Relaxed structures from a DFT study of Ta(NtBu)(NEt2)3 adsorbed on bare NiSi(010), in the setting Pnma, whose b is the shortest axis

They can include metastable forms and reference structures, such as a clean host or a free molecule. Learned potentials proposed many of the starting structures, and made any amorphous part.

A slab (C16H39N4Ni80Si80Ta), relaxed in rev-vdW-DF2 with the first 64 atoms held:
220
Lattice="15.1925 0 0 -1.3054 15.1363 0 0 0 31.279" pbc="T T F"
Si 0.968 0.356 5.045
Si 8.564 0.356 5.045
Si 4.069 0.995 5.045
Si 11.666 0.995 5.045
Ni 6.34 1.21 5.045
Ni 13.935 1.21 5.045
Ni 0.987 2.635 5.045
Ni 8.583 2.635 5.045
Si 4.44 4.14 5.045
Si 12.036 4.14 5.045
Si -0.054 4.779 5.045
Si 7.541 4.779 5.045
Ni 2.215 4.993 5.045
Ni 9.812 4.993 5.045
Ni 4.459 6.42 5.045
Ni 12.055 6.42 5.045
Si 0.315 7.924 5.045
Si 7.912 7.924 5.045
Si 3.417 8.563 5.045
Si 11.013 8.563 5.045
Ni 5.687 8.777 5.045
Ni 13.284 8.777 5.045
Ni 0.334 10.204 5.045
Ni 7.93 10.204 5.045
Si 3.787 11.708 5.045
Si 11.383 11.708 5.045
Si -0.707 12.347 5.045
Si 6.888 12.347 5.045
Ni 1.562 12.562 5.045
Ni 9.159 12.562 5.045
Ni 3.806 13.988 5.045
Ni 11.402 13.988 5.045
Ni 2.485 1.148 6.734
Ni 10.081 1.148 6.734
Ni 4.728 2.574 6.734
Ni 12.325 2.574 6.734
Si 6.998 2.789 6.734
Si 14.594 2.789 6.734
Si 2.504 3.429 6.734
Si 10.1 3.429 6.734
Ni 5.957 4.932 6.734
Ni 13.553 4.932 6.734
Ni 0.604 6.359 6.734
Ni 8.2 6.359 6.734
Si 2.874 6.574 6.734
Si 10.47 6.574 6.734
Si 5.975 7.212 6.734
Si 13.572 7.212 6.734
Ni 1.832 8.717 6.734
Ni 9.428 8.717 6.734
Ni 4.076 10.143 6.734
Ni 11.672 10.143 6.734
Si 6.346 10.357 6.734
Si 13.942 10.357 6.734
Si 1.851 10.996 6.734
Si 9.447 10.996 6.734
Ni 5.304 12.5 6.734
Ni 12.9 12.5 6.734
Ni -0.048 13.926 6.734
Ni 7.547 13.926 6.734
Si 2.221 14.141 6.734
Si 9.818 14.141 6.734
Si 5.323 14.781 6.734
Si 12.919 14.781 6.734
Si 11.805 0.873 8.243
Si 0.1 4.666 8.241
Si 8.451 0.513 8.265
Si 11.896 4.29 8.254
Si 0.213 8.044 8.264
Si 3.528 8.475 8.272
Si 3.668 11.826 8.262
Si 7.012 12.242 8.26
Ni 14.05 1.15 8.411
Ni 1.094 2.575 8.418
Ni 2.335 4.942 8.435
Ni 4.531 6.383 8.42
Ni 5.764 8.743 8.418
Ni 8.006 10.153 8.443
Ni 0.282 10.297 8.418
Ni 9.255 12.514 8.419
Ni 1.505 12.643 8.439
Ni 11.494 13.933 8.44
Ni 3.751 14.082 8.415
Si 1.076 0.294 8.493
Si 4.028 1.094 8.491
Ni 6.294 1.314 8.455
Ni 8.536 2.778 8.488
Si 4.566 4.097 8.499
Si 7.474 4.892 8.51
Ni 9.753 5.097 8.524
Ni 11.969 6.533 8.514
Si 7.994 7.864 8.495
Si 10.945 8.641 8.468
Ni 13.226 8.85 8.451
Si 11.476 11.657 8.488
Si -0.765 12.439 8.491
Ni 12.334 2.588 9.627
Ni 10.126 1.161 9.689
Ni 13.597 4.895 9.669
Ni 0.609 6.365 9.709
Ni 1.845 8.711 9.738
Ni 4.044 10.175 9.717
Ni 5.315 12.498 9.704
Ni 7.542 13.951 9.675
Si 14.587 2.823 9.95
Si 2.836 6.652 9.977
Si 13.681 7.146 9.96
Si 6.282 10.441 9.975
Si 1.899 10.969 9.997
Si 9.774 14.214 9.969
Si 5.392 14.74 9.959
Si 10.233 3.435 10.115
Si 2.409 3.424 10.238
Si 5.826 7.256 10.245
Si 13.983 10.309 10.245
Si 2.265 14.056 10.248
Si 12.87 14.794 10.238
Ni 2.573 1.137 10.311
Ni 4.76 2.653 10.339
Si 7.09 2.834 10.335
Ni 6.02 4.943 10.335
Ni 9.464 8.725 10.275
Ni 11.655 10.216 10.309
Si 9.359 11.029 10.254
Ni 12.975 12.492 10.325
Ni -0.042 13.984 10.323
Ni 8.08 6.458 10.372
Si 10.302 6.027 10.618
Si 11.417 8.156 11.356
Ni 12.41 6.088 11.533
Si 8.796 0.023 11.642
Ni 6.658 1.03 11.629
Ni 13.651 1.518 11.572
Ni 8.974 2.356 11.627
Si 12.522 3.708 11.598
Si 4.114 4.502 11.644
Ni 1.928 5.306 11.601
Si 7.568 8.372 11.597
Ni 13.594 8.578 11.647
Ni 5.34 9.146 11.617
Ni 0.668 9.941 11.632
Ni 8.861 12.901 11.602
Ni 4.169 13.725 11.619
Si 0.697 0.67 11.744
Si 4.441 0.733 11.713
Si 11.317 1.186 11.669
Ni 0.764 2.912 11.694
Si -0.363 4.965 11.661
Ni 4.193 6.746 11.721
Si 0.527 7.595 11.693
Si 3.031 8.779 11.736
Ni 7.67 10.581 11.701
Si 3.999 11.384 11.704
Si 11.092 12.051 11.739
Ni 1.874 12.372 11.704
Si 6.519 12.605 11.696
Ni 11.185 14.286 11.666
Si -0.354 12.095 11.772
Si 8.117 4.616 12.011
Ni 10.457 4.39 12.352
H 5.776 6.195 13.086
H 7.193 1.93 13.396
H 9.918 7.448 13.469
H 7.258 6.966 13.634
H 5.488 3.723 13.66
N 7.282 4.856 13.755
H 13.115 2.367 13.92
C 6.549 6.158 13.887
H 11.154 9.559 13.905
H 12.078 6.167 14.131
H 8.884 8.661 14.223
C 6.402 3.762 14.287
H 13.146 4.785 14.251
H 10.588 2.288 14.428
C 7.013 2.384 14.389
N 11.078 4.338 14.408
C 9.75 7.999 14.422
C 12.236 5.229 14.69
C 10.978 8.854 14.733
Ta 9.203 5.154 14.835
H 6.325 1.722 14.936
H 7.981 2.393 14.91
C 12.684 2.377 14.932
H 11.883 8.242 14.856
C 11.274 2.958 14.973
C 5.88 6.458 15.221
H 5.578 7.517 15.204
H 12.63 1.331 15.269
H 6.094 4.075 15.294
H 4.966 5.867 15.37
N 9.401 7.013 15.457
H 13.383 2.907 15.594
H 10.836 9.452 15.644
H 10.939 2.971 16.023
H 6.551 6.3 16.077
C 12.476 5.532 16.168
H 13.353 6.192 16.259
H 8.628 9.637 16.315
N 8.813 4.368 16.389
H 7.282 8.495 16.519
H 11.613 6.038 16.621
H 12.682 4.622 16.75
C 9.249 7.584 16.802
C 8.281 8.765 16.887
H 9.339 1.793 17.092
H 7.564 1.95 17.062
H 10.239 7.903 17.179
H 8.906 6.775 17.456
C 8.474 2.238 17.604
C 8.608 3.769 17.694
H 6.453 4.118 17.676
H 8.184 9.077 17.937
H 10.737 3.681 18.182
C 7.321 4.346 18.312
H 7.391 5.437 18.425
H 8.415 1.81 18.616
C 9.812 4.112 18.592
H 9.948 5.2 18.67
H 7.143 3.907 19.306
H 9.66 3.706 19.603

A slab (C16H39N4Ni80Si80Ta), relaxed in vdW-DF2 with the first 64 atoms held:
220
Lattice="15.6532 0 0 -1.345 15.5953 0 0 0 32.2276" pbc="T T F"
Si 0.997 0.367 5.198
Si 8.824 0.367 5.198
Si 4.193 1.025 5.198
Si 12.02 1.025 5.198
Ni 6.532 1.247 5.198
Ni 14.358 1.247 5.198
Ni 1.017 2.715 5.198
Ni 8.843 2.715 5.198
Si 4.574 4.266 5.198
Si 12.401 4.266 5.198
Si -0.056 4.923 5.198
Si 7.77 4.923 5.198
Ni 2.282 5.145 5.198
Ni 10.109 5.145 5.198
Ni 4.594 6.615 5.198
Ni 12.42 6.615 5.198
Si 0.324 8.164 5.198
Si 8.151 8.164 5.198
Si 3.52 8.823 5.198
Si 11.347 8.823 5.198
Ni 5.859 9.043 5.198
Ni 13.686 9.043 5.198
Ni 0.344 10.514 5.198
Ni 8.17 10.514 5.198
Si 3.902 12.063 5.198
Si 11.729 12.063 5.198
Si -0.729 12.722 5.198
Si 7.097 12.722 5.198
Ni 1.609 12.943 5.198
Ni 9.436 12.943 5.198
Ni 3.921 14.412 5.198
Ni 11.748 14.412 5.198
Ni 2.56 1.183 6.938
Ni 10.387 1.183 6.938
Ni 4.872 2.652 6.938
Ni 12.699 2.652 6.938
Si 7.211 2.873 6.938
Si 15.037 2.873 6.938
Si 2.58 3.533 6.938
Si 10.406 3.533 6.938
Ni 6.138 5.082 6.938
Ni 13.964 5.082 6.938
Ni 0.623 6.552 6.938
Ni 8.449 6.552 6.938
Si 2.961 6.773 6.938
Si 10.788 6.773 6.938
Si 6.157 7.431 6.938
Si 13.984 7.431 6.938
Ni 1.888 8.981 6.938
Ni 9.714 8.981 6.938
Ni 4.2 10.45 6.938
Ni 12.026 10.45 6.938
Si 6.538 10.672 6.938
Si 14.365 10.672 6.938
Si 1.908 11.33 6.938
Si 9.734 11.33 6.938
Ni 5.465 12.88 6.938
Ni 13.291 12.88 6.938
Ni -0.05 14.349 6.938
Ni 7.776 14.349 6.938
Si 2.288 14.57 6.938
Si 10.115 14.57 6.938
Si 5.484 15.229 6.938
Si 13.311 15.229 6.938
Si 1.009 0.399 8.644
Si 8.826 0.423 8.625
Si 4.226 1.039 8.643
Si 12.07 1.026 8.628
Ni 0.998 2.726 8.645
Si 12.4 4.312 8.631
Si 0 4.931 8.623
Si 0.326 8.214 8.635
Si 3.565 8.845 8.643
Si 11.386 8.837 8.643
Si 3.902 12.113 8.63
Si 11.743 12.105 8.64
Si -0.692 12.74 8.645
Si 7.14 12.712 8.629
Ni 9.46 12.915 8.65
Ni 6.543 1.23 8.655
Ni 14.387 1.218 8.665
Ni 8.802 2.747 8.694
Si 4.62 4.321 8.653
Si 7.771 4.968 8.733
Ni 2.314 5.121 8.672
Ni 10.107 5.118 8.693
Ni 4.568 6.638 8.674
Ni 12.384 6.638 8.666
Si 8.171 8.171 8.678
Ni 5.888 9 8.679
Ni 13.703 9.031 8.652
Ni 0.317 10.541 8.659
Ni 8.147 10.513 8.661
Ni 1.625 12.927 8.657
Ni 3.89 14.434 8.659
Ni 11.734 14.426 8.654
Ni 12.699 2.693 10.341
Ni 14.031 5.081 10.325
Ni 1.929 8.993 10.345
Ni 7.77 14.39 10.302
Ni 2.612 1.16 10.377
Ni 10.452 1.153 10.351
Ni 4.848 2.713 10.372
Si 7.157 2.876 10.407
Si 15 2.894 10.376
Si 2.544 3.461 10.384
Si 10.453 3.469 10.376
Ni 0.593 6.613 10.364
Si 2.886 6.829 10.366
Si 10.719 6.782 10.399
Si 6.176 7.374 10.425
Si 14.02 7.404 10.361
Ni 9.777 8.984 10.383
Ni 4.175 10.524 10.352
Ni 12.015 10.519 10.376
Si 6.488 10.713 10.365
Si 14.324 10.69 10.392
Si 1.919 11.3 10.382
Si 9.757 11.3 10.385
Ni 5.519 12.866 10.358
Ni 13.358 12.866 10.387
Ni -0.067 14.405 10.389
Si 2.24 14.577 10.398
Si 10.075 14.571 10.369
Si 5.511 15.165 10.353
Si 13.334 15.177 10.393
Ni 8.414 6.619 10.496
Ni 6.279 5.048 10.66
Ni 6.584 1.201 11.884
Ni 14.392 1.249 11.905
Ni 8.873 2.689 11.876
Ni 0.981 2.753 11.943
Si 4.391 4.429 11.903
Ni 10.147 5.105 11.922
Ni 2.245 5.17 11.874
Ni 4.54 6.709 11.896
Ni 12.437 6.657 11.857
Ni 13.742 9.043 11.912
Ni 5.861 9.094 11.882
Ni 0.348 10.546 11.922
Ni 8.151 10.631 11.912
Ni 1.649 12.936 11.93
Ni 9.462 12.957 11.918
Ni 3.934 14.43 11.905
Ni 11.742 14.437 11.911
Si 8.774 0.389 12.03
Si 4.298 0.94 12.044
Si 12.124 0.945 12.021
Si 12.361 4.372 11.971
Si 8.079 8.378 12.018
Si 11.471 8.781 12.046
Si 0.921 0.456 12.083
Si -0.022 4.857 12.084
Si 0.275 8.247 12.079
Si 3.57 8.813 12.075
Si 3.832 12.137 12.069
Si 11.649 12.149 12.078
Si -0.63 12.657 12.082
Si 7.166 12.734 12.088
Si 7.948 4.718 12.471
H 6.037 6.484 13.791
H 5.395 4.048 14.076
H 7.035 2.083 14.165
H 7.635 7.001 14.312
H 11.343 2.184 14.481
N 7.31 4.916 14.489
H 10.841 5.957 14.45
C 6.794 6.359 14.577
H 11.448 3.906 14.705
H 10.683 7.649 14.806
C 6.166 3.972 14.852
H 13.071 6.856 14.855
C 6.552 2.505 15.047
H 9.057 0.499 15.2
H 5.644 1.927 15.241
C 11.378 2.963 15.253
C 10.95 6.689 15.264
H 10.777 0.212 15.483
H 13.53 2.939 15.472
C 12.42 6.717 15.722
H 5.924 7.915 15.74
H 5.713 4.34 15.774
H 7.216 2.364 15.902
C 6.18 6.863 15.894
C 9.826 0.431 15.973
N 10.1 2.964 16.013
C 12.651 2.784 16.103
Ta 8.958 4.633 16.088
H 12.696 5.783 16.216
H 5.259 6.341 16.157
N 9.963 6.35 16.326
H 12.611 7.542 16.412
H 10.226 9.213 16.366
H 12.722 1.78 16.527
H 8.531 8.726 16.508
H 8.241 15.181 16.623
H 6.87 6.797 16.733
C 9.883 1.723 16.814
H 12.68 3.507 16.922
C 9.494 8.743 17.026
H 8.944 1.838 17.354
C 9.918 7.322 17.452
H 10.672 1.632 17.571
N 8.029 4.465 17.615
H 10.899 7.367 17.94
H 9.394 9.374 17.912
H 5.608 3.29 18.069
H 9.213 6.933 18.185
H 6.886 2.129 18.463
H 5.864 5.758 18.71
C 6.391 3.045 18.79
C 7.407 4.213 18.913
C 6.665 5.487 19.401
H 7.354 6.33 19.479
H 9.05 2.943 19.607
H 5.917 2.852 19.756
C 8.519 3.84 19.931
H 9.243 4.654 20.016
H 6.223 5.313 20.386
H 8.088 3.652 20.918

The free adsorbate (C16H39N4Ta), relaxed in rev-vdW-DF2:
60
C16H39N4Ta
Ta -0.011 0.056 -0.134
C -2.386 -1.607 2.609
C -0.85 -1.529 2.547
C -0.32 -0.777 3.782
C -0.259 -2.951 2.528
N -0.458 -0.824 1.356
H -2.816 -0.594 2.607
H -2.718 -2.128 3.521
H -2.777 -2.148 1.735
H -0.586 -1.307 4.709
H -0.747 0.236 3.827
H 0.775 -0.686 3.73
H 0.839 -2.908 2.479
H -0.621 -3.508 1.651
H -0.546 -3.506 3.434
C -1.148 3.877 1.299
C -0.227 2.681 1.546
N 0.203 1.996 0.326
C 1.013 2.802 -0.589
C 2.353 3.261 -0.01
H -2.037 3.571 0.727
H -0.646 4.683 0.744
H -1.483 4.298 2.258
H -0.752 1.94 2.164
H 0.65 3.013 2.136
H 0.44 3.68 -0.947
H 1.216 2.2 -1.495
H 2.216 3.954 0.832
H 2.943 3.784 -0.778
H 2.93 2.395 0.347
C 2.427 -3.111 -0.503
C 2.592 -1.649 -0.084
N 1.715 -0.723 -0.802
C 2.046 -0.525 -2.216
C 3.384 0.178 -2.463
H 3.083 -3.759 0.098
H 2.687 -3.27 -1.56
H 1.387 -3.435 -0.353
H 3.65 -1.348 -0.207
H 2.368 -1.552 0.988
H 2.032 -1.49 -2.761
H 1.239 0.073 -2.679
H 4.232 -0.428 -2.115
H 3.526 0.358 -3.539
H 3.422 1.144 -1.94
C -1.882 -2.622 -1.391
C -2.466 -1.233 -1.623
N -1.457 -0.177 -1.521
C -1.672 0.928 -2.454
C -2.907 1.776 -2.144
H -2.666 -3.391 -1.462
H -1.426 -2.687 -0.393
H -1.103 -2.845 -2.136
H -3.3 -1.061 -0.915
H -2.909 -1.197 -2.637
H -0.785 1.587 -2.45
H -1.747 0.527 -3.487
H -3.006 2.602 -2.866
H -3.826 1.174 -2.192
H -2.828 2.202 -1.133
